Relaxed structures: Pt3Ag on amorphous Al2O3

The learned potential PET-MAD made the oxide and the electrode by melting and quenching. DFT then relaxed the atoms toward forces of 0.1 eV/Å.

A periodic stack of oxide and electrode (Ag20Al58O87Pt58), relaxed in r2SCAN:
223
Lattice="10.5 0 0 0 10.5 0 0 0 27.6295" pbc="T T T"
O 7.722 8.267 0.077
Al 10.073 3.183 0.383
O 7.094 5.532 0.631
O 2.04 5.823 0.55
Al 0.396 6.223 0.68
O 1.368 3.064 0.998
O 4.468 1.549 1.143
O 9.246 1.76 1.191
O 4.253 4.451 1.167
O 6.679 3.051 1.303
O 9.997 4.788 1.303
O 2.596 9.431 1.319
O 6.866 0.062 1.406
Al 5.086 10.259 1.458
Al 10.113 0.213 1.551
Al 7.569 1.611 1.743
Al 7.434 8.855 1.75
Al 5.016 3.017 1.946
Al 2.956 5.409 1.938
O 0.409 7.526 1.942
O 5.653 8.485 1.909
O 1.022 0.896 2.282
Al 7.116 5.746 2.394
Al 1.962 8.2 2.408
O 9.127 9.455 2.361
O 7.937 7.305 2.644
Al 1.496 2.725 2.74
O 3.243 7.039 2.655
Al 2.589 0.206 2.84
Al 9.681 4.565 3.031
O 4.354 10.37 3.135
O 7.963 4.431 3.232
Al 4.884 7.52 3.166
Al 9.574 7.74 3.188
O 2.247 4.501 3.308
O 5.617 5.912 3.312
O 7.54 1.678 3.467
O 2.793 1.863 3.576
O 10.455 3.101 3.584
O 5.415 3.293 3.635
O 9.994 6.03 3.829
O 1.733 9.349 3.765
Al 7.203 3.252 4.359
Al 5.006 4.694 4.708
O 4.97 8.366 4.693
Al 5.012 10.14 4.808
O 9.806 0.421 4.886
Al 8.037 0.799 4.933
O 10.025 8.165 4.907
Al 10.191 2.181 5.108
Al 2.415 5.005 5.103
Al 0.52 9.597 5.117
O 3.863 6.035 5.232
Al 2.957 2.031 5.33
O 6.61 0 5.367
O 8.494 2.501 5.517
O 3.584 3.667 5.574
O 6.484 4.335 5.621
Al 10.095 6.436 5.553
O 3.775 0.523 5.806
O 1.273 2.291 5.765
O 1.121 5.707 5.986
Al 4.62 7.387 6.145
O 8.719 5.994 6.482
O 1.365 9.817 6.575
Al 7.148 5.354 6.948
O 5.991 6.664 6.888
O 3.899 8.556 7.163
Al 2.985 10.023 7.221
Ag 4.37 3.552 7.837
Ag 1.097 2.914 7.876
Ag 0.388 0.133 8.526
Ag 5.971 1.041 8.47
Ag 1.24 6.05 8.497
Ag 8.255 9.714 8.49
Ag 9.018 7 8.581
Ag 6.037 8.005 8.71
Pt 2.99 1.17 9.123
Pt 8.553 1.905 9.089
Pt 7.034 4.153 9.154
Pt 9.667 4.286 9.239
Pt 2.478 3.967 9.944
Pt 2.673 9.101 9.927
Pt 4.792 5.417 10.054
Pt 0.25 8.353 10.248
Pt 4.878 2.754 10.342
Pt 0.61 2.182 10.455
Pt 7.259 6.416 10.731
Pt 4.698 0.014 10.847
Pt 9.416 0.001 10.902
Pt 2.283 6.58 10.984
Pt 7.071 9.116 10.988
Pt 9.914 6.091 11.136
Pt 4.75 7.741 11.123
Pt 6.986 1.34 11.263
Pt 8.905 3.198 11.597
Pt 2.161 0.515 11.786
Ag 6.391 4.164 12.15
Pt 0.895 4.284 12.334
Pt 3.631 4.454 12.279
Pt 8.584 7.72 12.812
Pt 2.813 8.575 12.757
Pt 4.862 1.88 12.866
Pt 10.306 1.367 13.003
Pt 0.281 9.309 12.998
Pt 5.402 9.371 13.211
Pt 7.976 10.265 13.219
Pt 8.738 5.109 13.351
Ag 6.184 6.548 13.431
Pt 0.755 6.711 13.488
Pt 2.396 2.616 13.679
Ag 7.572 2.537 14.084
Pt 3.376 0.185 14.29
Ag 3.679 6.545 14.259
Pt 4.859 3.909 14.635
Pt 10.299 3.305 14.672
Ag 6.061 0.581 15.259
Pt 1.069 0.927 15.345
Pt 9.646 8.316 15.278
Ag 6.982 8.439 15.319
Pt 1.694 8.786 15.322
Ag 1.919 4.903 15.368
Pt 8.979 0.446 15.517
Pt 7.089 4.966 15.652
Pt 9.705 5.672 15.682
Pt 4.323 8.903 15.919
Pt 3.508 2.155 16.14
Pt 8.728 3.028 16.8
Pt 6.018 2.812 16.869
Pt 2.841 7.019 16.977
Pt 4.097 4.639 17.133
Pt 5.487 6.784 17.071
Ag 1.096 3.061 17.249
Pt 8.07 6.871 17.398
Pt 0.278 7.187 17.527
Pt 2.239 0.385 17.672
Pt 4.923 0.606 17.839
Pt 7.538 0.862 17.83
Pt 9.011 9.184 17.85
Pt 10.174 0.927 17.871
Pt 6.437 8.955 18.184
Pt 1.851 5.272 18.504
Pt 3.773 8.867 18.533
Ag 6.817 4.701 18.631
Ag 9.662 4.857 18.578
Ag 3.419 2.642 18.969
Ag 0.912 9.162 19.322
O 3.93 8.754 20.581
Al 2.903 5.547 20.652
O 2.895 3.779 20.825
O 7.281 4.861 20.881
Al 5.62 9.06 20.987
Al 8.923 4.242 21.073
O 6.731 7.61 21.11
O 7.109 10.075 21.065
O 9.836 8.343 21.272
O 8.382 2.488 21.37
O 4.418 6.146 21.356
O 0.126 3.503 21.509
O 1.931 6.829 21.511
Al 8.154 8.635 21.534
Al 6.167 5.995 21.553
O 0.876 1.177 21.808
Al 7.341 1.137 21.872
Al 1.843 2.895 21.888
Al 0.245 7.099 22.065
O 9.71 5.625 22.175
Al 3.454 7.884 22.165
Al 9.831 1.893 22.264
O 5.873 1.551 22.647
O 5.005 9.09 22.704
O 8.806 0.487 22.818
O 2.909 1.758 22.92
O 2.333 9.165 22.935
Al 1.826 0.351 23.006
O 1.893 4.326 23.23
Al 0.127 4.478 23.241
O 7.924 8.43 23.316
O 6.411 5.827 23.396
Al 4.502 2.045 23.54
O 3.502 6.886 23.748
O 10.14 2.81 23.779
O 4.642 3.819 23.837
O 0.428 7.35 23.918
Al 3.287 5.091 23.953
Al 6.822 7.369 24.196
Al 8.595 9.917 24.244
Al 5.358 9.851 24.265
Al 6.266 4.337 24.421
Al 1.524 8.653 24.441
O 0.929 10.397 24.548
O 7.592 3.143 24.553
O 6.95 10.444 24.71
O 9.933 5.051 24.843
O 4.517 0.849 24.923
O 5.475 8.205 25.041
Al 9.629 6.795 25.184
Al 9.375 3.371 25.265
O 9.384 8.752 25.342
Al 7.385 1.518 25.354
O 9.062 0.961 25.492
Al 3.969 7.217 25.547
O 7.743 6.668 25.554
O 3.267 5.473 25.668
O 2.624 8.484 25.893
Al 0.247 0.672 26.061
O 5.908 4.512 26.17
O 0.391 2.567 26.404
O 3.65 2.953 26.648
O 6.4 1.988 26.686
O 1.999 0.697 26.831
Al 4.72 1.42 26.787
O 8.702 3.601 26.917
O 10.155 7.024 26.944
Al 4.265 4.825 26.959
O 4.933 6.693 27.024
Al 2.066 2.441 27.139
Al 6.73 6.842 27.089
Al 9.324 8.617 27.064
Al 2.871 9.703 27.21
O 4.567 10.141 27.305
Al 7.023 3.828 27.384
O 10.258 10.048 27.521

A periodic stack of oxide and electrode (Ag20Al58O87Pt58), relaxed in r2SCAN:
223
Lattice="10.5 0 0 0 10.5 0 0 0 28.2636" pbc="T T T"
Al 9.319 9.028 0.01
Al 3.457 6.244 0.271
O 6.802 3.897 0.377
Al 0.975 0.872 0.53
O 9.628 4.841 0.494
O 7.055 6.376 0.527
Al 6.349 2.208 0.646
O 3.583 4.524 0.617
O 4.596 1.771 0.748
Al 4.15 0.019 0.881
O 2.335 10.213 0.931
O 1.643 6.438 1.016
Al 3.301 2.946 1.089
Al 1.733 8.28 1.101
Al 6.284 7.931 1.23
Al 8.009 5.057 1.261
O 10.405 8.599 1.43
Al 0.239 5.651 1.614
O 4.67 7.01 1.568
O 5.552 9.765 1.685
O 0.278 1.551 2.005
O 6.81 1.76 2.268
O 9.373 6.497 2.418
O 8.647 10.118 2.612
O 7.223 8.009 2.702
O 2.538 8.184 2.727
Al 6.882 0.005 2.758
O 2.858 2.684 2.793
O 0.826 4.496 2.78
Al 9.079 8.342 2.846
O 7.944 4.45 2.89
Al 1.091 2.778 3.024
Al 3.869 6.947 3.18
Al 9.786 0.805 3.426
Al 7.188 3.017 3.632
O 3.246 5.386 3.786
Al 8.621 5.851 3.963
O 8.419 1.775 4.149
O 5.447 3.315 4.128
Al 1.629 8.746 4.105
Al 3.627 3.566 4.243
O 0.22 9.823 4.241
O 0.401 1.951 4.381
Al 1.379 5.333 4.375
O 6.46 9.935 4.352
O 4.807 7.739 4.51
Al 6.685 8.006 4.472
O 8.86 7.74 4.562
O 6.953 6.179 4.703
O 10.035 5.209 4.842
O 1.407 7.125 4.841
O 2.775 9.627 5.084
O 1.968 3.802 5.173
O 7.576 3.656 5.502
O 3.927 2.121 5.617
Al 8.44 2.073 5.942
Al 0.95 2.539 5.949
Al 5.592 2.833 5.926
Al 3.972 8.526 5.869
Al 3.269 0.565 6.11
Al 0.128 10.175 6.085
Al 6.442 10.241 6.11
Al 6.907 5.195 6.164
O 7.121 8.566 6.282
O 9.141 0.481 6.382
O 1.479 0.875 6.442
O 6.699 1.479 6.373
Al 8.715 7.772 6.399
O 4.716 10.008 6.529
Al 9.822 4.928 6.584
O 9.893 3.124 6.659
Al 1.297 7.257 6.682
O 10.418 8.481 6.72
O 5.474 4.397 6.759
O 8.41 6.003 6.866
O 2.958 7.681 6.988
O 0.734 5.72 7.168
Ag 4.68 6.547 8.409
Ag 2.047 4.294 8.483
Ag 8.623 10.319 8.587
Ag 2.519 1.511 8.676
Ag 4.66 3.713 8.912
Ag 2.669 9.161 8.917
Ag 10.314 2.464 9.132
Pt 7.036 7.81 9.56
Ag 0.781 7.674 10.23
Pt 6.367 10.209 10.395
Pt 0.908 0.133 10.505
Pt 0.42 4.934 10.561
Ag 6.026 5.465 10.582
Pt 3.075 5.841 10.591
Pt 4.617 8.172 10.615
Pt 3.809 0.311 10.732
Pt 6.063 2.315 10.745
Ag 2.94 2.939 10.899
Pt 8.71 6.36 10.861
Pt 8.967 8.997 10.908
Pt 8.622 1.125 10.971
Pt 8.332 3.756 10.97
Pt 0.222 2.505 11.797
Pt 4.642 4.264 12.636
Pt 2.177 7.354 12.614
Pt 2.265 9.96 12.728
Pt 1.939 4.717 12.803
Pt 4.752 6.908 12.879
Pt 4.873 9.56 12.93
Pt 7.475 10.028 12.946
Pt 4.736 1.678 12.969
Pt 9.823 4.82 13.029
Pt 7.363 7.355 12.994
Pt 10.025 7.552 12.956
Pt 10.154 10.308 12.957
Pt 7.291 2.148 13.144
Pt 7.18 4.73 13.164
Ag 2.156 2.135 13.55
Pt 9.696 2.145 14.17
Pt 3.547 5.132 14.797
Pt 3.61 0.315 14.932
Pt 1.097 6.576 14.851
Pt 1.147 9.317 14.999
Pt 6.107 6.194 15.093
Pt 6.383 8.892 15.053
Pt 9.016 9.095 15.103
Ag 8.842 6.119 15.151
Ag 5.901 3.3 15.347
Pt 0.76 3.964 15.314
Ag 3.683 7.992 15.319
Pt 7.518 0.993 15.443
Pt 1.001 1.326 15.87
Ag 3.277 2.806 16.429
Pt 8.719 3.116 16.457
Pt 5.298 0 16.82
Pt 2.16 5.374 17.065
Pt 0.902 7.751 17.186
Pt 4.737 5.498 17.252
Pt 2.604 10.052 17.331
Pt 10.032 5.175 17.449
Pt 7.349 5.258 17.425
Pt 8.763 7.646 17.389
Pt 10.312 10.084 17.45
Pt 6.11 7.726 17.553
Pt 7.749 9.98 17.617
Pt 5.587 3.319 18.135
Pt 3.415 7.572 18.137
Pt 9.09 1.639 18.553
Ag 1.315 1.668 18.623
Pt 3.976 1.41 18.774
Pt 6.564 1.192 19.097
Pt 4.894 9.495 19.135
Ag 2.977 3.962 19.246
Pt 1.178 6.309 19.376
Pt 0.045 3.849 19.567
Ag 1.181 9.072 19.637
Ag 7.749 3.676 19.824
Ag 8.856 6.258 19.768
O 4.425 8.855 21.136
O 1.945 0.148 21.268
O 0.593 2.765 21.409
O 7.317 7.263 21.463
Al 1.345 6.855 21.633
O 9.872 10.239 21.674
Al 0.518 1.038 21.759
Al 5.694 7.853 21.828
O 6.746 3.356 21.978
Al 3.039 9.546 21.974
O 2.224 5.39 22.091
O 5.094 6.091 22.138
O 10.233 7.275 22.381
Al 1.388 3.839 22.539
Al 6.391 4.934 22.58
Al 8.48 7.019 22.712
O 2.403 7.966 22.664
Al 10.065 9.026 22.837
Al 3.777 5.056 22.914
O 3.042 3.358 23.104
O 7.781 0.788 23.239
O 5.92 9.048 23.218
Al 6.717 2.219 23.31
O 7.778 5.611 23.523
O 0.356 1.379 23.648
O 3.201 10.39 23.588
O 8.567 8.508 23.712
O 0.41 4.477 23.799
O 5.281 4.244 23.891
O 5.244 1.444 24.066
Al 7.409 9.758 24.078
Al 9.151 1.51 24.202
O 0.592 9.409 24.193
Al 2.804 7.485 24.329
Al 4.832 10.002 24.301
Al 3.912 2.571 24.416
O 8.057 2.955 24.437
O 3.607 5.953 24.476
Al 1.672 0.363 24.557
Al 8.036 4.638 24.994
Al 0.6 5.428 25.174
O 1.295 7.071 25.224
O 3.896 8.589 25.208
O 2.473 1.781 25.326
O 8.867 0.364 25.518
Al 4.801 5.081 25.517
O 6.3 9.904 25.48
Al 0.517 8.618 25.766
O 9.429 5.256 25.89
O 3.962 3.566 25.981
O 6.614 4.972 26.022
O 1.766 9.862 26.256
Al 2.371 3.032 26.587
O 1.241 4.412 26.561
Al 3.283 9.102 26.764
O 9.904 8.158 26.943
O 9.585 2.648 27.005
Al 8.842 1.153 27.059
O 4.66 6.021 27.133
Al 10.066 4.229 27.188
Al 6.409 10.047 27.201
O 4.63 9.994 27.508
O 7.124 1.13 27.701
Al 6.172 5.31 27.695
O 2.87 7.931 27.966
O 9.947 0.208 28.093
O 2.018 2.267 28.205
O 7.433 8.961 28.232

A periodic stack of oxide and electrode (Ag20Al58O87Pt58), relaxed in r2SCAN:
223
Lattice="10.5 0 0 0 10.5 0 0 0 27.9569" pbc="T T T"
O 4.742 2.676 0.039
O 6.24 0.31 0.057
O 4.191 5.633 0.143
O 10.313 7.704 0.108
Al 6.001 9.126 0.238
O 6.999 4.214 0.258
Al 5.301 4.301 0.502
O 7.653 8.495 0.659
O 0.568 2.019 0.754
Al 0.798 3.801 0.947
Al 5.905 1.626 1.071
O 4.582 8.934 1.202
O 0.558 9.942 1.192
Al 2.723 5.697 1.263
Al 8.071 3.817 1.571
O 2.376 3.991 1.846
O 9.809 4.292 1.826
O 1.533 6.916 1.805
O 7.519 2.079 1.888
Al 0.329 8.214 1.856
Al 0.804 0.909 2.181
O 5.026 4.218 2.273
Al 7.745 8.066 2.39
O 4.836 1.589 2.502
O 6.2 7.199 2.611
O 9.319 7.316 2.592
Al 4.627 8.026 2.639
Al 3.588 3.023 2.744
O 7.69 5.015 2.818
O 3.649 6.564 2.786
O 2.4 1.257 2.86
Al 8.131 0.904 3.116
Al 6.005 5.468 3.09
O 9.892 0.883 3.235
O 7.585 9.662 3.226
Al 9.441 5.573 3.296
Al 3.881 0.437 3.449
Al 2.001 6.914 3.559
O 1.092 8.524 3.67
O 4.324 9.239 3.941
O 0.597 5.828 4.044
O 3.249 3.553 4.444
O 0.239 2.813 4.696
O 7.908 1.466 4.771
O 5.773 5.484 4.795
O 7.711 7.503 5.049
Al 7.736 9.204 5.033
O 4.018 1.127 5.069
Al 9.903 1.151 5.136
O 8.831 5.013 5.082
O 2.704 6.439 5.248
Al 0.397 9.077 5.239
Al 1.726 3.396 5.38
O 9.309 9.854 5.401
O 1.049 0.236 5.525
Al 7.35 5.918 5.654
Al 4.365 6.014 5.811
Al 1.006 6.186 5.779
Al 4.766 9.148 5.784
Al 4.184 2.853 5.879
Al 9.748 3.765 5.894
O 6.361 10.024 5.86
Al 2.623 0.644 6.131
Al 6.944 1.218 6.285
O 0.425 7.705 6.317
O 0.808 4.57 6.424
O 5.025 7.53 6.354
O 5.801 2.558 6.53
O 2.529 2.356 6.62
O 9.488 2.206 6.665
O 3.384 9.714 6.692
O 4.303 4.511 6.775
O 7.033 5.256 7.223
Al 5.859 4.047 7.711
Pt 8.361 1.518 8.267
Ag 10.162 7.582 8.501
Ag 6.24 8 8.455
Ag 2.781 6.375 8.579
Ag 1.067 2.507 8.693
Ag 3.755 9.638 8.833
Ag 0.017 10.367 8.952
Pt 6.243 0.281 9.514
Ag 8.052 5.829 9.475
Pt 0.621 5.213 9.631
Pt 6.67 3.081 9.843
Pt 8.276 9.046 9.925
Pt 4.392 4.516 10.001
Pt 9.325 3.394 10.085
Pt 4.274 1.815 10.19
Pt 4.515 7.18 10.433
Ag 1.833 8.35 10.381
Pt 1.976 0.65 10.691
Pt 8.387 1.06 10.851
Pt 2.177 3.306 11.04
Ag 10.003 7.156 11.27
Pt 4.203 9.74 11.394
Pt 6.89 7.466 11.457
Ag 2.51 5.982 11.737
Pt 6.299 4.917 11.764
Pt 10.357 9.819 11.757
Pt 0.088 1.973 12.101
Pt 0.14 4.643 12.191
Pt 6.599 10.101 12.228
Pt 4.523 3.067 12.457
Pt 8.157 3.183 12.623
Pt 8.361 5.84 13.088
Pt 4.73 7.581 13.118
Pt 8.545 8.523 13.241
Pt 2.132 9.633 13.169
Pt 2.425 1.845 13.421
Pt 8.642 0.713 13.544
Pt 6.245 1.797 13.935
Pt 4.532 10.178 14.025
Pt 2.226 4.459 14.097
Pt 4.945 5.078 14.074
Pt 2.3 7.132 14.214
Pt 10.227 7.058 14.599
Pt 10.106 4.366 14.719
Pt 0 9.672 14.724
Pt 0.117 1.789 14.805
Pt 6.764 7.116 14.783
Pt 7.325 4.263 14.978
Pt 6.979 9.73 15.043
Pt 4.032 2.88 15.431
Pt 2.428 0.345 15.663
Pt 4.303 8.07 15.838
Pt 3.493 5.572 16.301
Pt 6.412 2.351 16.497
Pt 1.587 8.49 16.512
Pt 5.001 0.056 16.648
Pt 0.953 5.873 16.574
Pt 8.682 5.986 16.589
Pt 9.032 2.79 16.661
Pt 1.329 3.216 16.66
Pt 6.027 5.933 16.925
Pt 9.333 8.547 16.92
Pt 7.93 0.305 17.223
Pt 0.14 0.481 17.281
Pt 3.239 1.674 17.746
Ag 6.532 8.452 17.782
Pt 4.69 3.858 17.944
Pt 7.311 4.143 18.427
Ag 3.618 7.942 18.424
Ag 10.114 4.542 18.655
Ag 2.405 5.063 18.838
Ag 0.536 7.423 18.884
Ag 5.814 1.409 18.986
Pt 8.368 6.612 19.213
Ag 8.734 1.815 19.267
Ag 1.074 2.204 19.263
Ag 8.711 9.333 19.491
Ag 5.516 6.099 19.616
O 3.88 8.094 20.755
Al 7.629 4.302 20.854
O 5.482 0.307 20.956
O 9.097 3.388 21.011
O 2.255 5.455 21.12
O 1.094 8.078 21.146
Al 2.564 7.132 21.42
Al 4.31 9.637 21.504
O 1.076 2.684 21.647
O 2.704 0.036 21.679
Al 8.962 7.001 21.692
O 10.432 0.385 21.824
O 6.367 3.18 21.79
Al 6.443 1.366 21.94
Al 1.163 9.637 21.878
Al 9.804 2.183 22.046
O 7.684 5.744 21.984
O 8.528 8.657 22.009
O 8.141 1.125 22.113
O 3.465 2.973 22.148
Al 2.008 4.12 22.141
Al 2.333 1.606 22.386
Al 4.923 3.8 22.578
O 5.056 5.505 22.623
Al 8.965 10.172 22.634
O 2.616 7.216 23.24
O 4.67 9.155 23.17
O 9.957 6.639 23.267
Al 6.623 5.82 23.392
O 5.726 1.119 23.536
O 0.911 9.238 23.602
O 9.847 2.773 23.725
O 1.918 4.27 23.918
Al 0.942 7.491 23.871
O 1.696 1.394 24.005
Al 4.171 7.596 24.083
O 6.028 7.225 24.267
O 4.921 3.646 24.44
O 9.258 10.483 24.353
O 7.828 5.04 24.521
Al 5.063 10.206 24.598
Al 0.547 0.164 24.757
Al 5.801 2.201 24.921
Al 8.692 3.481 24.856
Al 0.889 2.963 24.96
Al 3.341 4.44 25.015
Al 9.463 6.032 24.998
O 6.752 9.772 25.319
O 7.539 2.157 25.408
O 3.847 6.13 25.359
O 3.894 8.98 25.449
O 0.587 6.826 25.488
O 10.016 4.369 25.629
Al 6.832 8.003 25.575
Al 8.165 0.403 25.678
O 4.662 1.133 25.716
O 8.473 7.486 25.944
O 0.22 1.603 25.995
O 2.639 3.2 26.089
O 0.994 9.685 26.193
Al 2.648 9.407 26.683
Al 3.546 1.876 26.877
Al 4.166 6.947 26.903
O 5.725 7.804 26.957
O 9.086 10.284 27.065
Al 1.036 6.793 27.196
O 2.605 7.711 27.314
Al 8.969 8.536 27.387
Al 0.49 0.533 27.458
O 2.63 0.514 27.461
O 1.387 5.204 27.898

A periodic stack of oxide and electrode (Ag20Al58O87Pt58), relaxed in r2SCAN:
223
Lattice="10.5 0 0 0 10.5 0 0 0 28.5807" pbc="T T T"
O 7.426 9.767 0.049
Al 3.196 1.491 0.221
O 4.072 3.053 0.236
Al 8.775 5.462 0.425
O 5.182 7.747 0.433
O 4.517 0.152 0.508
Al 1.594 5.607 0.594
O 8.168 3.769 0.691
Al 3.901 9.008 0.663
Al 5.726 3.43 0.785
Al 9.239 9.767 0.78
Al 6.227 0.194 0.943
O 6.603 1.9 0.937
O 0.649 9.741 0.929
O 9.32 1.01 0.99
O 10.414 5.204 0.995
O 7.701 6.6 1.01
O 1.736 7.284 1.126
Al 0.697 1.001 1.472
Al 6.144 6.701 1.637
O 5.305 5.006 1.698
Al 8.356 2.286 1.758
O 2.54 1.478 2.014
O 2.074 4.707 2.117
O 8.833 9.097 2.342
O 3.417 9.059 2.373
O 10.317 2.648 2.476
Al 0.318 4.354 2.581
O 6.14 9.935 2.58
Al 3.763 4.884 2.689
Al 2.36 7.675 2.739
O 3.701 6.566 3.219
O 0.411 0.227 3.267
O 7.54 2.222 3.29
O 6.381 7.454 3.268
Al 3.171 2.098 3.545
Al 7.458 9.041 3.529
Al 10.207 9.117 3.495
Al 4.586 9.8 3.532
O 4.09 3.619 3.842
O 1.008 7.914 3.829
O 4.547 1.012 3.966
Al 0.173 1.771 4.033
O 9.991 4.872 3.97
Al 6.349 1.536 4.337
O 1.689 2.614 4.439
Al 5.022 7.071 4.368
O 8.886 8.661 4.64
O 7.142 0.01 4.917
O 4.526 8.66 4.861
O 5.332 5.617 5.295
O 9.753 1.377 5.412
O 1.925 5.691 5.416
Al 9.575 4.972 5.645
Al 1.07 7.19 5.581
O 6.038 2.616 5.707
Al 4.739 3.891 5.737
Al 1.818 3.98 5.734
Al 8.437 0.381 6.077
O 9.927 6.654 6.131
O 7.964 4.597 6.295
Al 8.755 7.974 6.271
O 0.164 3.751 6.426
O 3.253 3.413 6.495
O 7.166 7.358 6.516
O 1.284 8.659 6.47
Al 6.593 5.749 6.598
O 9.175 9.546 7.029
Al 10.06 2.209 7.09
Al 7.105 3.17 7.135
O 8.244 1.802 7.205
Ag 4.23 8.284 7.183
O 5.697 4.378 7.387
O 0.671 0.98 7.626
Al 0.465 9.721 7.577
Ag 3.159 1.739 8.535
Ag 2.113 4.313 9.242
Ag 6.07 9.151 9.224
Pt 4.827 3.961 9.319
Ag 7.497 6.481 9.348
Pt 4.787 6.662 9.435
Pt 3.296 9.33 9.454
Pt 9.946 4.024 9.607
Pt 10.129 6.691 9.744
Pt 7.412 3.625 9.751
Ag 10.031 1.166 9.898
Pt 2.24 6.948 9.931
Pt 0.722 9.107 9.924
Pt 8.664 9.104 9.996
Pt 7.359 0.919 10.394
Pt 4.781 0.557 10.84
Pt 2.139 0.669 10.909
Pt 3.577 2.921 11.359
Pt 0.905 2.948 11.528
Pt 6.213 5.41 11.618
Pt 4.386 8.233 11.551
Pt 3.603 5.516 11.685
Pt 8.799 5.366 11.808
Pt 0.907 5.557 11.832
Pt 7.099 7.961 11.784
Pt 6.105 2.698 11.911
Pt 8.807 2.617 11.995
Pt 9.825 7.852 12.237
Pt 8.475 10.287 12.54
Pt 0.696 10.032 12.751
Pt 5.888 9.962 13.113
Pt 3.264 9.9 13.237
Ag 2.343 7.344 13.439
Pt 2.018 1.775 13.603
Pt 5.306 7.081 13.712
Pt 4.894 4.373 13.806
Pt 4.634 1.729 13.873
Pt 7.521 4.23 13.949
Pt 2.246 4.432 13.887
Pt 10.133 4.142 13.976
Pt 7.975 6.918 14.101
Pt 9.909 1.431 14.19
Pt 7.225 1.481 14.309
Pt 0.005 6.658 14.54
Pt 9.594 9.192 14.669
Pt 3.751 8.572 15.505
Pt 6.583 8.761 15.493
Pt 3.137 0.581 15.753
Pt 3.67 5.918 15.751
Pt 6.399 5.837 15.923
Pt 0.818 2.939 16.089
Ag 3.454 3.247 16.087
Pt 6.129 3.205 16.135
Pt 8.722 2.913 16.196
Pt 0.56 0.261 16.292
Pt 1.205 8.222 16.318
Pt 5.767 0.592 16.383
Pt 8.951 5.542 16.463
Pt 8.374 0.241 16.575
Pt 1.177 5.532 16.559
Ag 9.094 8.131 17.261
Pt 5.098 7.465 17.511
Pt 2.057 1.603 18.05
Pt 4.975 4.81 18.006
Pt 3.959 9.904 17.957
Pt 4.712 2.163 18.327
Ag 2.6 7.035 18.446
Ag 6.858 9.307 18.43
Ag 10.203 4.147 18.477
Ag 9.713 1.46 18.597
Ag 7.447 3.629 18.571
Ag 7.281 6.421 18.713
Ag 2.449 4.222 18.805
Ag 1.207 9.503 18.794
Ag 6.905 1.207 19.698
Ag 4.631 8.376 20.074
Ag 3.375 0.581 20.272
O 8.488 5.92 20.539
Al 9.418 4.508 21.123
O 10.465 8.433 21.277
O 2.984 4.04 21.358
Al 9.364 7.125 21.416
O 10.371 2.968 21.504
O 8.37 0.661 21.762
Al 1.679 2.961 21.919
O 10.487 5.719 21.942
O 2.073 1.252 22.015
O 5.791 5.805 22.046
O 8.052 3.725 22.182
Al 8.989 2.162 22.348
Al 4.178 4.944 22.252
O 7.95 8.029 22.349
Al 0.698 8.727 22.8
Al 8.322 9.764 22.797
O 3.139 6.292 22.901
Al 6.75 4.571 23.001
Al 6.535 7.138 22.983
O 2.374 9.25 22.981
Al 1.391 5.692 23.064
Al 2.855 0.522 23.39
O 5.184 3.815 23.392
O 1.421 3.938 23.427
Al 3.375 7.91 23.738
O 5.23 8.125 23.651
O 9.931 9.657 23.659
O 0.856 7.237 23.828
O 9.063 2.068 24.129
O 7.117 10.178 24.064
O 3.13 2.108 24.195
O 7.25 5.911 24.168
O 3.992 10.279 24.551
Al 4.74 2.656 24.747
Al 5.59 9.584 24.702
Al 2.225 3.601 25.011
O 9.717 5.076 25.132
Al 7.793 1.217 25.249
O 6.161 1.833 25.228
Al 9.765 3.276 25.316
O 1.911 5.426 25.328
Al 9.971 9.423 25.419
Al 0.39 6.481 25.471
O 9.471 7.657 25.541
O 3.007 7.986 25.46
Al 8.269 6.271 25.705
O 0.881 2.684 25.838
O 3.825 3.664 25.897
O 0.926 10.166 26.058
O 8.554 10.256 26.122
Al 3.358 9.65 26.305
O 8.491 2.616 26.416
O 5.186 9.151 26.427
Al 2.761 6.504 26.545
O 7.173 7.513 26.608
O 4.555 6.187 26.748
Al 1.389 1.222 26.787
O 3.121 0.85 26.961
O 1.066 7.026 27.104
O 8.443 5.293 27.249
Al 5.515 7.559 27.201
Al 8.083 8.907 27.235
Al 4.25 4.408 27.424
Al 7.71 3.696 27.509
O 6.022 4.052 27.705
O 2.714 5.211 27.94
O 2.791 8.847 27.899
O 9.627 8.59 28.038
Al 1.005 8.417 28.335
O 1.345 1.675 28.481
